Relaxed structures: ZrSeS on MoSeS

In the stack, the two sheets are strained by up to about 3% to share a cell.

The stack (Mo4S7Se7Zr3), relaxed in r2SCAN+rVV10:
21
Lattice="6.4751 0 0 -3.2375 5.6076 0 0 0 23.5983" pbc="T T F"
Se 0 1.869 7
Se 3.237 1.869 7
Se -1.619 4.673 7
Se 1.619 4.673 7
Mo 0 0 8.694
Mo 3.237 0 8.693
Mo -1.619 2.804 8.693
Mo 1.619 2.804 8.693
S 0.001 1.869 10.215
S 3.238 1.869 10.218
S -1.619 4.672 10.217
S 1.618 4.674 10.216
S 2.469 0.17 13.592
S -0.77 2.039 13.593
S 2.469 3.908 13.592
Zr 0.31 0.17 14.978
Zr 3.548 2.039 14.978
Zr 0.309 3.908 14.978
Se 4.627 0.17 16.598
Se 1.389 2.039 16.598
Se -1.848 3.909 16.598
